Relaxed structures from a DFT study of the reaction MoF6 → MoF5* + F* (dissociative adsorption) on bare monoclinic HfO2(-111)

They can include metastable forms and reference structures, such as a clean host or a free molecule. Learned potentials proposed many of the starting structures, and made any amorphous part.

A slab (F6Hf36MoO72), relaxed in r2SCAN+rVV10 with the first 36 atoms held:
115
Lattice="11.8704 0 0 -4.9449 11.0328 0 0 0 25" pbc="T T F"
O 7.925 3.174 6
O 2.319 6.852 6
O -3.286 10.529 6
O 10.59 0.415 6.448
O 4.985 4.093 6.448
O -0.62 7.771 6.448
O 4.385 0.5 6.553
O -1.22 4.177 6.553
O 5.045 7.855 6.553
O 8.164 0.628 6.949
Hf 9.442 2.306 6.904
O 2.559 4.306 6.949
Hf 3.837 5.984 6.904
O -3.046 7.983 6.949
Hf -1.768 9.662 6.904
O 1.771 1.988 7.136
O 8.036 5.665 7.136
O 2.431 9.343 7.136
Hf 3.791 2.556 7.16
Hf -1.815 6.234 7.16
Hf 4.451 9.911 7.16
Hf 6.25 0.095 7.445
Hf 0.579 0.316 7.425
Hf 0.645 3.773 7.445
Hf 6.844 3.994 7.425
Hf 6.91 7.45 7.445
Hf 1.239 7.671 7.425
O 5.826 2.099 7.943
O 0.221 5.776 7.943
O 6.486 9.454 7.943
O -0.571 2.208 8.154
O 5.695 5.886 8.154
O 0.089 9.564 8.154
O 8.513 3.061 8.492
O 2.908 6.738 8.492
O -2.697 10.416 8.492
O 3.724 2.863 9.123
O -1.873 6.564 9.135
O 4.396 10.248 9.132
O 6.631 0.165 9.506
O 1.021 3.861 9.49
O 7.301 7.53 9.504
O 0.228 0.259 9.731
O 6.497 3.943 9.728
O 0.888 7.625 9.732
Hf 5.5 2.023 10.046
Hf -0.129 5.701 10.034
Hf 6.143 9.383 10.036
O -1.396 4.111 10.223
O 4.886 7.783 10.211
O 4.229 0.424 10.277
Hf -0.279 2.244 10.267
Hf 5.987 5.912 10.276
Hf 0.359 9.595 10.312
Hf 8.527 3.516 10.522
O 4.029 5.36 10.521
Hf 2.941 7.188 10.454
O -1.585 9.024 10.549
Hf -2.677 10.884 10.495
O 9.658 1.672 10.564
Hf 8.379 0.115 10.745
Hf 2.762 3.765 10.721
Hf -2.839 7.423 10.754
O 1.764 1.83 11.038
O 2.453 9.18 11.026
O 8.036 5.5 11.063
O 7.235 1.915 11.27
O 1.614 5.606 11.269
O -3.986 9.275 11.293
O 4.521 2.991 11.581
O 5.181 10.25 11.643
O -1.067 6.595 11.651
O -0.258 2.741 12.266
O 5.992 6.329 12.301
O 0.383 9.866 12.372
O 3.218 7.232 12.574
O -2.356 10.911 12.636
O 8.764 3.526 12.671
O 2.418 3.693 12.801
O -3.179 7.336 12.843
O 3.068 10.993 12.827
Hf 2.197 9.009 13.144
Hf 1.373 1.801 13.336
Hf 1.997 5.673 13.336
Hf -3.597 9.327 13.349
O 5.546 1.372 13.394
Hf 7.675 5.401 13.36
Hf 7.563 1.932 13.465
O 0.241 0.095 13.603
Hf 4.446 3.209 13.559
Hf -1.126 6.899 13.626
Hf 5.145 10.572 13.617
O 6.456 3.721 13.741
O 0.929 7.483 13.74
O 0.088 5.153 13.801
Hf -1.214 3.457 13.859
Hf 5.101 7.108 13.902
O 6.381 8.806 13.86
Hf -0.647 10.897 13.864
O 9.583 1.548 14.123
O 3.86 5.291 14.203
O -1.711 8.941 14.237
O 3.226 1.727 14.273
O -2.327 5.352 14.31
O 3.945 8.989 14.265
O 0.321 2.617 14.762
O 6.614 6.251 14.786
O 1.264 9.991 14.824
F 7.122 1.255 15.398
F 4.659 0.284 15.915
Mo 1.578 10.496 16.519
F 2.249 8.776 16.786
F 3.387 10.767 16.766
F 0.309 9.704 17.585
F 6.32 0.853 17.709

A slab (F6Hf36MoO72), relaxed in r2SCAN+rVV10 with the first 36 atoms held:
115
Lattice="11.8704 0 0 -4.9449 11.0328 0 0 0 25" pbc="T T F"
O 7.925 3.174 6
O 2.319 6.852 6
O -3.286 10.529 6
O 10.59 0.415 6.448
O 4.985 4.093 6.448
O -0.62 7.771 6.448
O 4.385 0.5 6.553
O -1.22 4.177 6.553
O 5.045 7.855 6.553
O 8.164 0.628 6.949
Hf 9.442 2.306 6.904
O 2.559 4.306 6.949
Hf 3.837 5.984 6.904
O -3.046 7.983 6.949
Hf -1.768 9.662 6.904
O 1.771 1.988 7.136
O 8.036 5.665 7.136
O 2.431 9.343 7.136
Hf 3.791 2.556 7.16
Hf -1.815 6.234 7.16
Hf 4.451 9.911 7.16
Hf 6.25 0.095 7.445
Hf 0.579 0.316 7.425
Hf 0.645 3.773 7.445
Hf 6.844 3.994 7.425
Hf 6.91 7.45 7.445
Hf 1.239 7.671 7.425
O 5.826 2.099 7.943
O 0.221 5.776 7.943
O 6.486 9.454 7.943
O -0.571 2.208 8.154
O 5.695 5.886 8.154
O 0.089 9.564 8.154
O 8.513 3.061 8.492
O 2.908 6.738 8.492
O -2.697 10.416 8.492
O 3.728 2.866 9.129
O -1.869 6.566 9.131
O 4.391 10.246 9.131
O 6.632 0.165 9.507
O 1.028 3.863 9.492
O 7.296 7.531 9.499
O 0.226 0.261 9.728
O 6.49 3.938 9.728
O 0.892 7.629 9.733
Hf 5.499 2.024 10.046
Hf -0.124 5.699 10.033
Hf 6.139 9.381 10.03
O -1.398 4.114 10.207
O 4.882 7.782 10.213
O 4.23 0.422 10.279
Hf -0.28 2.246 10.265
Hf 5.983 5.911 10.275
Hf 0.362 9.596 10.319
Hf 8.527 3.52 10.516
O 4.027 5.358 10.536
Hf 2.936 7.196 10.466
Hf -2.679 10.886 10.488
O 9.657 1.673 10.569
O -1.582 9.025 10.554
Hf 8.378 0.11 10.748
Hf 2.766 3.762 10.735
Hf -2.841 7.421 10.742
O 1.768 1.83 11.035
O 8.03 5.501 11.041
O 2.441 9.186 11.057
O 7.23 1.912 11.278
O 1.614 5.61 11.275
O -3.989 9.272 11.276
O 4.526 2.959 11.608
O -1.066 6.595 11.644
O 5.18 10.247 11.636
O -0.234 2.777 12.25
O 5.984 6.326 12.299
O 0.38 9.885 12.389
O 3.203 7.252 12.59
O -2.375 10.905 12.619
O 8.773 3.547 12.654
O 2.432 3.702 12.814
O -3.203 7.319 12.817
O 3.076 11.003 12.831
Hf 2.18 9.047 13.203
Hf 1.371 1.806 13.33
Hf 2.004 5.685 13.342
Hf -3.617 9.314 13.324
Hf 7.597 1.949 13.447
Hf 7.673 5.412 13.355
O 5.579 1.375 13.54
O 0.242 0.095 13.593
Hf 4.462 3.199 13.588
Hf -1.131 6.901 13.616
Hf 5.147 10.576 13.607
O 6.471 3.726 13.731
Hf -1.2 3.474 13.843
O 0.1 5.17 13.798
O 0.929 7.512 13.792
O 6.371 8.804 13.847
Hf 5.093 7.109 13.9
Hf -0.705 10.874 13.852
O 9.647 1.569 14.042
O 3.863 5.3 14.219
O -1.734 8.904 14.164
O 3.219 1.712 14.26
O -2.324 5.359 14.306
O 3.944 8.998 14.28
O 0.328 2.629 14.754
O 6.612 6.258 14.783
O 1.251 10.163 14.9
F 7.516 1.242 15.425
F -0.796 10.768 15.931
F 5.375 1.652 16.369
Mo 1.266 11.026 16.505
F 2.85 10.075 16.698
F 0.538 9.898 17.729
F 7.016 0.884 17.922

A slab (F6Hf36MoO72), relaxed in r2SCAN+rVV10 with the first 36 atoms held:
115
Lattice="11.8704 0 0 -4.9449 11.0328 0 0 0 25" pbc="T T F"
O 7.925 3.174 6
O 2.319 6.852 6
O -3.286 10.529 6
O 10.59 0.415 6.448
O 4.985 4.093 6.448
O -0.62 7.771 6.448
O 4.385 0.5 6.553
O -1.22 4.177 6.553
O 5.045 7.855 6.553
O 8.164 0.628 6.949
Hf 9.442 2.306 6.904
O 2.559 4.306 6.949
Hf 3.837 5.984 6.904
O -3.046 7.983 6.949
Hf -1.768 9.662 6.904
O 1.771 1.988 7.136
O 8.036 5.665 7.136
O 2.431 9.343 7.136
Hf 3.791 2.556 7.16
Hf -1.815 6.234 7.16
Hf 4.451 9.911 7.16
Hf 6.25 0.095 7.445
Hf 0.579 0.316 7.425
Hf 0.645 3.773 7.445
Hf 6.844 3.994 7.425
Hf 6.91 7.45 7.445
Hf 1.239 7.671 7.425
O 5.826 2.099 7.943
O 0.221 5.776 7.943
O 6.486 9.454 7.943
O -0.571 2.208 8.154
O 5.695 5.886 8.154
O 0.089 9.564 8.154
O 8.513 3.061 8.492
O 2.908 6.738 8.492
O -2.697 10.416 8.492
O 3.727 2.866 9.129
O -1.869 6.565 9.132
O 4.391 10.245 9.131
O 6.631 0.165 9.506
O 1.028 3.864 9.493
O 7.296 7.53 9.499
O 0.226 0.261 9.728
O 6.49 3.939 9.728
O 0.892 7.628 9.733
Hf 5.499 2.024 10.046
Hf -0.124 5.699 10.034
Hf 6.139 9.38 10.029
O -1.398 4.113 10.209
O 4.883 7.781 10.213
O 4.23 0.422 10.279
Hf -0.279 2.247 10.265
Hf 5.983 5.91 10.277
Hf 0.36 9.595 10.317
Hf 8.527 3.52 10.517
O 4.026 5.359 10.534
Hf 2.937 7.194 10.464
Hf -2.679 10.886 10.488
O 9.659 1.673 10.569
O -1.583 9.024 10.553
Hf 8.378 0.113 10.744
Hf 2.766 3.762 10.736
Hf -2.841 7.42 10.743
O 1.769 1.83 11.035
O 8.028 5.5 11.043
O 2.44 9.185 11.053
O 7.23 1.913 11.276
O 1.616 5.612 11.277
O -3.989 9.272 11.275
O 4.527 2.964 11.607
O -1.068 6.594 11.645
O 5.178 10.244 11.634
O -0.232 2.777 12.25
O 5.98 6.32 12.302
O 0.381 9.885 12.385
O 3.211 7.26 12.593
O -2.376 10.906 12.62
O 8.769 3.544 12.657
O 2.433 3.701 12.817
O -3.209 7.317 12.817
O 3.079 11.003 12.823
Hf 2.178 9.044 13.192
Hf 1.373 1.806 13.333
Hf 2.004 5.687 13.345
Hf -3.62 9.314 13.322
Hf 7.673 5.409 13.356
O 5.575 1.38 13.523
Hf 7.593 1.944 13.452
O 0.24 0.094 13.593
Hf 4.463 3.198 13.589
Hf -1.132 6.902 13.618
Hf 5.145 10.578 13.603
O 6.473 3.723 13.746
Hf -1.199 3.475 13.842
O 0.102 5.17 13.802
O 0.928 7.513 13.777
O 6.363 8.804 13.842
Hf 5.093 7.109 13.904
Hf -0.705 10.872 13.853
O 9.65 1.568 14.04
O 3.861 5.303 14.221
O -1.735 8.901 14.152
O 3.222 1.709 14.267
O -2.325 5.357 14.305
O 3.929 9.013 14.31
O 0.327 2.627 14.755
O 6.612 6.259 14.785
O 1.285 10.223 14.863
F 7.551 1.195 15.426
F -0.785 10.721 15.923
F 5.484 1.633 16.353
Mo 1.259 10.951 16.511
F 1.055 9.173 17.028
F 2.874 10.851 17.339
F 5.37 0.105 18.154

A slab (F6Hf36MoO72), relaxed in r2SCAN+rVV10 with the first 36 atoms held:
115
Lattice="11.8704 0 0 -4.9449 11.0328 0 0 0 25" pbc="T T F"
O 7.924 3.174 6
O 2.319 6.852 6
O -3.286 10.529 6
O 10.59 0.416 6.448
O 4.985 4.093 6.448
O -0.62 7.771 6.448
O 4.385 0.5 6.553
O -1.22 4.177 6.553
O 5.045 7.855 6.553
O 8.164 0.628 6.949
Hf 9.442 2.306 6.904
O 2.559 4.306 6.949
Hf 3.837 5.984 6.904
O -3.046 7.983 6.949
Hf -1.768 9.662 6.904
O 1.771 1.988 7.136
O 8.036 5.665 7.136
O 2.431 9.343 7.136
Hf 3.79 2.556 7.16
Hf -1.815 6.234 7.16
Hf 4.451 9.911 7.16
Hf 6.25 0.095 7.445
Hf 0.579 0.316 7.425
Hf 0.645 3.773 7.445
Hf 6.844 3.994 7.425
Hf 6.91 7.45 7.445
Hf 1.239 7.671 7.425
O 5.826 2.098 7.943
O 0.221 5.776 7.943
O 6.486 9.454 7.943
O -0.571 2.208 8.154
O 5.695 5.886 8.154
O 0.09 9.564 8.154
O 8.513 3.06 8.492
O 2.908 6.738 8.492
O -2.697 10.416 8.492
O 3.724 2.864 9.123
O -1.873 6.564 9.135
O 4.396 10.249 9.132
O 6.631 0.165 9.506
O 1.022 3.862 9.49
O 7.301 7.53 9.503
O 0.228 0.259 9.731
O 6.497 3.943 9.728
O 0.889 7.625 9.732
Hf 5.5 2.023 10.046
Hf -0.129 5.701 10.035
Hf 6.143 9.383 10.036
O -1.396 4.111 10.222
O 4.887 7.782 10.211
O 4.228 0.424 10.277
Hf -0.279 2.244 10.267
Hf 5.987 5.912 10.276
Hf 0.359 9.595 10.312
Hf 8.527 3.516 10.522
O 4.029 5.36 10.522
Hf 2.941 7.188 10.454
O -1.585 9.024 10.549
Hf -2.677 10.884 10.495
O 9.659 1.672 10.564
Hf 8.379 0.115 10.745
Hf 2.762 3.765 10.721
Hf -2.839 7.423 10.754
O 1.763 1.831 11.038
O 2.453 9.18 11.026
O 8.036 5.5 11.063
O 7.235 1.915 11.27
O 1.614 5.606 11.269
O -3.986 9.275 11.293
O 4.521 2.991 11.581
O 5.181 10.25 11.642
O -1.067 6.595 11.651
O -0.259 2.742 12.266
O 5.992 6.329 12.301
O 0.384 9.866 12.371
O 3.219 7.232 12.574
O -2.356 10.911 12.636
O 8.764 3.526 12.671
O 2.419 3.693 12.802
O -3.179 7.336 12.843
O 3.068 10.994 12.827
Hf 2.198 9.009 13.144
Hf 1.373 1.801 13.336
Hf 1.997 5.673 13.336
Hf -3.597 9.327 13.349
O 5.546 1.373 13.395
Hf 7.676 5.401 13.36
Hf 7.563 1.932 13.465
O 0.241 0.095 13.601
Hf 4.447 3.209 13.559
Hf -1.126 6.9 13.627
Hf 5.145 10.572 13.616
O 6.456 3.72 13.742
O 0.929 7.484 13.74
O 0.089 5.153 13.802
Hf -1.214 3.457 13.859
Hf 5.101 7.108 13.902
O 6.382 8.806 13.862
Hf -0.647 10.897 13.864
O 9.583 1.549 14.124
O 3.861 5.292 14.204
O -1.71 8.941 14.237
O 3.225 1.728 14.272
O -2.326 5.353 14.31
O 3.946 8.99 14.265
O 0.321 2.616 14.762
O 6.614 6.251 14.786
O 1.264 9.991 14.822
F 7.121 1.252 15.4
F 4.654 0.278 15.913
Mo 1.576 10.493 16.519
F 2.251 8.773 16.78
F 3.383 10.769 16.776
F 0.307 9.693 17.577
F 6.31 0.847 17.709

A slab (F6Hf36MoO72), relaxed in r2SCAN+rVV10 with the first 36 atoms held:
115
Lattice="11.8704 0 0 -4.9449 11.0328 0 0 0 25" pbc="T T F"
O 7.925 3.174 6
O 2.319 6.852 6
O -3.286 10.529 6
O 10.59 0.415 6.448
O 4.985 4.093 6.448
O -0.62 7.771 6.448
O 4.385 0.5 6.553
O -1.22 4.177 6.553
O 5.045 7.855 6.553
O 8.164 0.628 6.949
Hf 9.442 2.306 6.904
O 2.559 4.306 6.949
Hf 3.837 5.984 6.904
O -3.046 7.983 6.949
Hf -1.768 9.662 6.904
O 1.771 1.988 7.136
O 8.036 5.665 7.136
O 2.431 9.343 7.136
Hf 3.791 2.556 7.16
Hf -1.815 6.234 7.16
Hf 4.451 9.911 7.16
Hf 6.25 0.095 7.445
Hf 0.579 0.316 7.425
Hf 0.645 3.773 7.445
Hf 6.844 3.994 7.425
Hf 6.91 7.45 7.445
Hf 1.239 7.671 7.425
O 5.826 2.099 7.943
O 0.221 5.776 7.943
O 6.486 9.454 7.943
O -0.571 2.208 8.154
O 5.695 5.886 8.154
O 0.089 9.564 8.154
O 8.513 3.061 8.492
O 2.908 6.738 8.492
O -2.697 10.416 8.492
O 3.731 2.874 9.131
O -1.864 6.595 9.121
O 4.399 10.254 9.128
O 6.633 0.177 9.509
O 1.033 3.861 9.492
O 7.298 7.539 9.496
O 0.224 0.266 9.728
O 6.491 3.939 9.731
O 0.883 7.636 9.742
Hf 5.488 2.032 10.031
Hf -0.119 5.713 10.047
Hf 6.143 9.374 10.028
O -1.394 4.108 10.161
O 4.875 7.783 10.188
O 4.226 0.423 10.259
Hf -0.28 2.253 10.261
Hf 5.988 5.922 10.272
Hf 0.364 9.61 10.345
Hf 8.545 3.545 10.496
Hf 2.932 7.174 10.466
Hf -2.682 10.903 10.492
O 9.651 1.673 10.574
O 4.049 5.344 10.551
O -1.561 9.042 10.625
Hf 8.389 0.104 10.726
Hf 2.757 3.772 10.746
Hf -2.828 7.422 10.743
O 1.755 1.849 11.029
O 8.03 5.512 11.027
O 2.452 9.179 11.021
O 7.226 1.916 11.275
O 1.631 5.604 11.261
O -3.986 9.288 11.268
O 4.52 2.898 11.635
O -1.143 6.514 11.626
O 5.174 10.235 11.64
O -0.268 2.77 12.262
O 6.03 6.414 12.275
O 0.479 10.065 12.443
O 8.832 3.562 12.607
O 3.271 7.249 12.596
O -2.416 10.982 12.629
O 2.406 3.727 12.816
O -3.199 7.349 12.828
O 3.085 11.006 12.823
Hf 2.214 9.015 13.128
O 0.837 7.518 13.24
Hf 1.364 1.836 13.321
Hf 7.606 1.985 13.329
Hf 7.704 5.447 13.331
Hf -3.622 9.358 13.307
Hf 2.006 5.703 13.391
O 0.203 0.134 13.587
Hf 4.489 3.26 13.594
O 6.508 3.764 13.619
Hf -1.146 6.943 13.631
Hf 5.135 10.591 13.612
O 0.101 5.179 13.817
O 5.723 1.405 13.882
Hf -1.2 3.522 13.862
Hf 5.121 7.123 13.889
O 6.373 8.838 13.877
Hf -0.72 10.958 13.893
O 3.992 5.234 14.113
O -1.737 8.978 14.086
O 9.466 1.588 14.207
O 3.236 1.771 14.245
O -2.334 5.353 14.307
O 3.951 9.026 14.284
O 0.3 2.623 14.762
O 6.635 6.259 14.771
O 1.414 9.129 15.233
F 2.177 6.693 15.357
F -0.361 7.271 15.726
F -0.586 10.749 15.796
Mo 1.231 8.021 16.556
F 2.849 8.376 17.312
F 1.128 6.469 17.585
F 0.253 8.994 17.71

A slab (F6Hf36MoO72), relaxed in r2SCAN+rVV10 with the first 36 atoms held:
115
Lattice="11.8704 0 0 -4.9449 11.0328 0 0 0 25" pbc="T T F"
O 7.925 3.174 6
O 2.319 6.852 6
O -3.286 10.529 6
O 10.59 0.415 6.448
O 4.985 4.093 6.448
O -0.62 7.771 6.448
O 4.385 0.5 6.553
O -1.22 4.177 6.553
O 5.045 7.855 6.553
O 8.164 0.628 6.949
Hf 9.442 2.306 6.904
O 2.559 4.306 6.949
Hf 3.837 5.984 6.904
O -3.046 7.983 6.949
Hf -1.768 9.662 6.904
O 1.771 1.988 7.136
O 8.036 5.665 7.136
O 2.431 9.343 7.136
Hf 3.791 2.556 7.16
Hf -1.815 6.234 7.16
Hf 4.451 9.911 7.16
Hf 6.25 0.095 7.445
Hf 0.579 0.316 7.425
Hf 0.645 3.773 7.445
Hf 6.844 3.994 7.425
Hf 6.91 7.45 7.445
Hf 1.239 7.671 7.425
O 5.826 2.099 7.943
O 0.221 5.776 7.943
O 6.486 9.454 7.943
O -0.571 2.208 8.154
O 5.695 5.886 8.154
O 0.089 9.564 8.154
O 8.513 3.061 8.492
O 2.908 6.738 8.492
O -2.697 10.416 8.492
O 3.73 2.887 9.13
O -1.876 6.541 9.125
O 4.378 10.207 9.133
O 6.63 0.176 9.497
O 1.026 3.857 9.495
O 7.287 7.515 9.508
O 0.22 0.262 9.728
O 6.498 3.957 9.737
O 0.887 7.612 9.72
Hf -0.118 5.689 10.025
Hf 6.143 9.387 10.028
Hf 5.49 2.035 10.067
O 4.225 0.438 10.249
O -1.387 4.102 10.25
Hf -0.283 2.244 10.292
Hf 5.969 5.913 10.341
O 4.906 7.766 10.321
Hf 0.38 9.591 10.261
O 9.64 1.654 10.522
Hf 8.532 3.471 10.472
Hf 2.925 7.215 10.492
O -1.583 9.032 10.506
Hf -2.677 10.9 10.494
O 4.034 5.371 10.569
Hf 2.779 3.745 10.746
Hf -2.819 7.463 10.703
Hf 8.349 0.089 10.754
O 1.75 1.837 11.036
O 8.07 5.483 11.047
O 2.419 9.192 11.031
O 7.231 1.925 11.283
O 1.624 5.593 11.27
O -3.992 9.275 11.259
O 4.531 2.983 11.625
O -1.047 6.63 11.608
O 5.177 10.26 11.624
O -0.314 2.644 12.32
O 0.316 9.902 12.28
O 6.058 6.175 12.5
O 8.756 3.528 12.618
O 3.177 7.258 12.623
O -2.417 10.894 12.597
O 2.378 3.612 12.833
O -3.203 7.326 12.775
O 3.021 11.017 12.818
Hf 7.88 5.351 13.157
Hf 1.977 5.636 13.32
Hf 2.017 9.148 13.344
Hf -3.612 9.311 13.321
Hf 1.344 1.736 13.359
O 5.596 1.441 13.481
Hf 7.64 1.918 13.51
Hf -1.076 6.965 13.571
Hf 5.145 10.524 13.589
O 0.232 0.016 13.713
Hf 4.357 3.166 13.665
O 0.921 7.435 13.748
O 0.098 5.1 13.8
O 6.365 8.658 13.786
Hf -0.559 10.848 13.823
O 6.535 3.801 13.935
Hf 4.866 7.206 13.893
O 9.613 1.423 14.048
Hf -1.215 3.446 13.957
O 3.843 5.236 14.097
O -2.243 5.465 14.18
O -1.76 8.921 14.2
O 3.205 1.623 14.325
O 3.888 9.058 14.269
O 0.969 10.033 14.748
O 0.313 2.578 14.807
F 8.757 3.457 15.193
O 7.286 5.536 15.43
F 7.047 1.95 15.585
F 4.992 3.293 15.735
F 5.075 6.972 15.773
Mo 6.848 3.978 15.992
F 5.854 4.7 17.344
F 7.922 3.519 17.404

A slab (F6Hf36MoO72), relaxed in r2SCAN+rVV10 with the first 36 atoms held:
115
Lattice="11.8704 0 0 -4.9449 11.0328 0 0 0 25" pbc="T T F"
O 7.925 3.174 6
O 2.319 6.852 6
O -3.286 10.529 6
O 10.59 0.415 6.448
O 4.985 4.093 6.448
O -0.62 7.771 6.448
O 4.385 0.5 6.553
O -1.22 4.177 6.553
O 5.045 7.855 6.553
O 8.164 0.628 6.949
Hf 9.442 2.306 6.904
O 2.559 4.306 6.949
Hf 3.837 5.984 6.904
O -3.046 7.983 6.949
Hf -1.768 9.662 6.904
O 1.771 1.988 7.136
O 8.036 5.665 7.136
O 2.431 9.343 7.136
Hf 3.791 2.556 7.16
Hf -1.815 6.234 7.16
Hf 4.451 9.911 7.16
Hf 6.25 0.095 7.445
Hf 0.579 0.316 7.425
Hf 0.645 3.773 7.445
Hf 6.844 3.994 7.425
Hf 6.91 7.45 7.445
Hf 1.239 7.671 7.425
O 5.826 2.099 7.943
O 0.221 5.776 7.943
O 6.486 9.454 7.943
O -0.571 2.208 8.154
O 5.695 5.886 8.154
O 0.089 9.564 8.154
O 8.513 3.061 8.492
O 2.908 6.738 8.492
O -2.697 10.416 8.492
O 3.731 2.9 9.137
O -1.864 6.557 9.127
O 4.389 10.23 9.129
O 6.623 0.181 9.493
O 1.044 3.864 9.512
O 7.292 7.53 9.491
O 0.226 0.254 9.733
O 6.49 3.933 9.738
O 0.882 7.609 9.725
Hf 5.462 2.031 10.048
Hf -0.105 5.696 10.037
Hf 6.144 9.372 10.028
O 4.206 0.42 10.214
O -1.378 4.099 10.21
O 4.876 7.786 10.227
Hf -0.275 2.236 10.273
Hf 5.983 5.906 10.274
Hf 0.357 9.588 10.251
O 9.64 1.655 10.544
Hf 8.55 3.515 10.486
Hf 2.938 7.216 10.511
O -1.587 9.019 10.547
Hf -2.683 10.883 10.503
O 4.045 5.365 10.586
Hf 8.361 0.073 10.725
Hf -2.841 7.425 10.73
Hf 2.789 3.751 10.794
O 1.77 1.829 11.046
O 8.064 5.491 11.018
O 2.387 9.198 11.014
O 7.222 1.9 11.276
O 1.648 5.628 11.302
O -4.018 9.249 11.291
O -1.095 6.578 11.622
O 5.182 10.264 11.637
O 4.501 2.87 11.659
O -0.293 2.638 12.279
O 6.088 6.383 12.268
O 0.342 10.007 12.291
O 8.84 3.539 12.609
O -2.436 10.866 12.615
O 3.203 7.412 12.739
O -3.181 7.339 12.823
O 3.078 10.988 12.819
O 2.374 3.645 12.882
Hf 1.414 1.777 13.349
Hf 7.586 1.974 13.323
Hf 7.738 5.381 13.282
Hf 1.955 9.153 13.301
Hf -3.653 9.323 13.343
Hf 2.017 5.702 13.368
O 0.194 0.101 13.634
O 6.512 3.742 13.617
Hf -1.158 6.873 13.596
O 0.831 7.456 13.647
Hf 5.149 10.649 13.583
Hf 4.468 3.186 13.713
O 0.055 5.119 13.674
O 5.691 1.412 13.812
O 4.032 5.252 13.769
Hf -1.177 3.468 13.855
Hf 5.169 6.997 13.912
O 6.221 8.844 13.877
Hf -0.6 10.802 13.89
O 9.466 1.566 14.211
O -1.802 8.951 14.246
O 3.241 1.581 14.317
O -2.323 5.333 14.325
F 3.811 9.26 14.529
O 0.322 2.595 14.773
O 6.715 6.211 14.757
O 0.938 9.934 14.778
F 2.092 5.378 15.58
F 4.318 3.775 15.799
F 4.217 6.687 15.958
Mo 3.419 5.236 17.018
F 2.568 3.744 17.621
F 4.992 5.09 17.916
O 2.651 6.291 18.039

A slab (F6Hf36MoO72), relaxed in r2SCAN+rVV10 with the first 36 atoms held:
115
Lattice="11.8704 0 0 -4.9449 11.0328 0 0 0 25" pbc="T T F"
O 7.924 3.174 6
O 2.319 6.852 6
O -3.286 10.529 6
O 10.59 0.416 6.448
O 4.985 4.093 6.448
O -0.62 7.771 6.448
O 4.385 0.5 6.553
O -1.22 4.177 6.553
O 5.045 7.855 6.553
O 8.164 0.628 6.949
Hf 9.442 2.306 6.904
O 2.559 4.306 6.949
Hf 3.837 5.984 6.904
O -3.046 7.983 6.949
Hf -1.768 9.662 6.904
O 1.771 1.988 7.136
O 8.036 5.665 7.136
O 2.431 9.343 7.136
Hf 3.79 2.556 7.16
Hf -1.815 6.234 7.16
Hf 4.451 9.911 7.16
Hf 6.25 0.095 7.445
Hf 0.579 0.316 7.425
Hf 0.645 3.773 7.445
Hf 6.844 3.994 7.425
Hf 6.91 7.45 7.445
Hf 1.239 7.671 7.425
O 5.826 2.098 7.943
O 0.221 5.776 7.943
O 6.486 9.454 7.943
O -0.571 2.208 8.154
O 5.695 5.886 8.154
O 0.09 9.564 8.154
O 8.513 3.06 8.492
O 2.908 6.738 8.492
O -2.697 10.416 8.492
O 3.742 2.904 9.117
O -1.866 6.558 9.127
O 4.384 10.254 9.135
O 6.642 0.172 9.496
O 1.024 3.873 9.499
O 7.299 7.516 9.497
O 0.224 0.267 9.74
O 6.497 3.931 9.738
O 0.894 7.625 9.722
Hf 5.504 2.012 10.036
Hf -0.121 5.704 10.031
Hf 6.133 9.388 10.038
O 4.215 0.428 10.196
O -1.393 4.106 10.226
O 4.88 7.777 10.184
Hf 0.366 9.598 10.248
Hf -0.281 2.252 10.309
Hf 5.988 5.899 10.258
Hf 8.543 3.489 10.521
Hf 2.947 7.233 10.497
O -1.577 9.024 10.544
Hf -2.679 10.899 10.489
O 9.654 1.658 10.583
O 4.043 5.366 10.589
Hf 2.769 3.767 10.713
Hf -2.837 7.437 10.721
Hf 8.387 0.076 10.784
O 1.771 1.851 11.022
O 8.061 5.475 11.056
O 2.399 9.212 11.06
O 7.228 1.895 11.287
O 1.626 5.63 11.277
O -3.991 9.274 11.26
O 4.473 2.877 11.594
O -1.075 6.593 11.633
O 5.158 10.198 11.645
O -0.281 2.712 12.313
O 6.04 6.375 12.263
O 0.349 10.021 12.281
O 3.246 7.31 12.644
O -2.382 10.9 12.602
O 8.862 3.501 12.735
O 2.428 3.705 12.81
O -3.199 7.374 12.792
O 8.1 0 12.934
Hf 1.402 1.807 13.307
Hf 7.738 5.406 13.291
Hf 2.028 5.716 13.313
Hf 1.966 9.182 13.292
Hf -3.62 9.344 13.306
O 6.417 3.809 13.426
O 0.212 0.106 13.479
Hf 7.547 2.019 13.456
O 5.618 1.453 13.644
Hf 4.439 3.212 13.556
Hf -1.143 6.973 13.594
O 0.888 7.496 13.626
Hf 5.225 10.545 13.689
O 6.299 8.779 13.822
O 0.135 5.209 13.871
Hf 5.144 7.007 13.865
Hf -0.593 10.857 13.864
Hf -1.12 3.607 14.002
O 3.884 5.281 14.202
O -2.303 5.471 14.25
O -1.768 8.965 14.217
O 3.258 1.676 14.307
O 9.543 1.488 14.415
F 3.848 8.955 14.447
O 0.962 10.005 14.744
O 0.426 2.611 14.761
O 6.647 6.186 14.75
F 7.564 2.384 15.475
F 5.531 10.71 15.722
F 9.977 3.404 15.902
Mo 9.287 1.421 16.378
O 8.213 0.177 16.613
F 10.731 1.279 17.486
F 8.573 2.467 17.71
